Relaxed structures from a DFT study of the gas-phase oxidative addition Ru(chd)(CO)2 + HCl → RuH(chd)Cl(CO)2; chd: 1,3-cyclohexadiene

They can include metastable forms and fragments. Learned potentials proposed many of the starting structures.

A free molecule (8 C, 1 Cl, 9 H, 2 O and 1 Ru atoms, singlet), relaxed in ωB97X-D3(BJ):
21
pbc="F F F"
Ru -0.325 -0.312 -1.05
C -0.481 -1.336 0.845
H -0.831 -2.369 0.837
C -1.421 -0.237 0.809
H -2.495 -0.425 0.773
C -0.86 1.043 0.652
H -1.553 1.864 0.442
C 0.439 1.432 1.328
H 0.876 2.283 0.789
H 0.196 1.781 2.346
C 1.439 0.263 1.366
H 2.364 0.543 0.845
H 1.714 0.008 2.404
C 0.876 -0.985 0.718
H 1.585 -1.804 0.561
C -1.318 0.719 -2.348
O -1.911 1.354 -3.078
C 0.582 -1.499 -2.276
O 1.141 -2.209 -2.962
Cl 1.489 1.22 -1.662
H -1.505 -1.333 -1.338

The reactants' complex (8 C, 1 Cl, 9 H, 2 O and 1 Ru atoms, singlet), relaxed in ωB97X-D3(BJ):
21
pbc="F F F"
Ru 0.096 -0.898 -0.636
C 0.622 -0.501 1.418
H 1.186 -1.188 2.053
C -0.788 -0.538 1.329
H -1.36 -1.325 1.831
C -1.381 0.363 0.383
H -2.453 0.223 0.197
C -0.895 1.808 0.34
H -1.248 2.278 -0.591
H -1.355 2.379 1.168
C 0.641 1.863 0.429
H 0.969 2.441 1.312
H 1.063 2.376 -0.451
C 1.221 0.456 0.495
H 2.314 0.419 0.418
C 1.614 -1.946 -1.085
O 2.563 -2.541 -1.335
C -0.002 0.061 -2.266
O -0.007 0.766 -3.172
Cl -1.632 -2.712 -1.183
H -1.167 -3.784 -0.652

An intermediate (8 C, 1 Cl, 9 H, 2 O and 1 Ru atoms, singlet), relaxed in ωB97X-D3(BJ):
21
pbc="F F F"
Ru 0.575 0.173 -0.966
C 1.011 0.733 1.096
H 1.877 1.367 1.313
C 1.163 -0.666 0.922
H 2.111 -1.178 1.101
C -0.033 -1.301 0.385
H 0.077 -2.352 0.094
C -1.384 -0.967 1.004
H -1.489 -1.501 1.965
H -2.177 -1.355 0.346
C -1.529 0.554 1.193
H -1.734 0.8 2.25
H -2.385 0.939 0.617
C -0.263 1.275 0.743
H -0.327 2.368 0.703
C -0.998 0.426 -2.029
O -2.001 0.508 -2.572
C 1.361 -1.137 -2.097
O 1.787 -1.991 -2.731
Cl 2.008 2.264 -1.872
H 2.35 1.04 -1.468
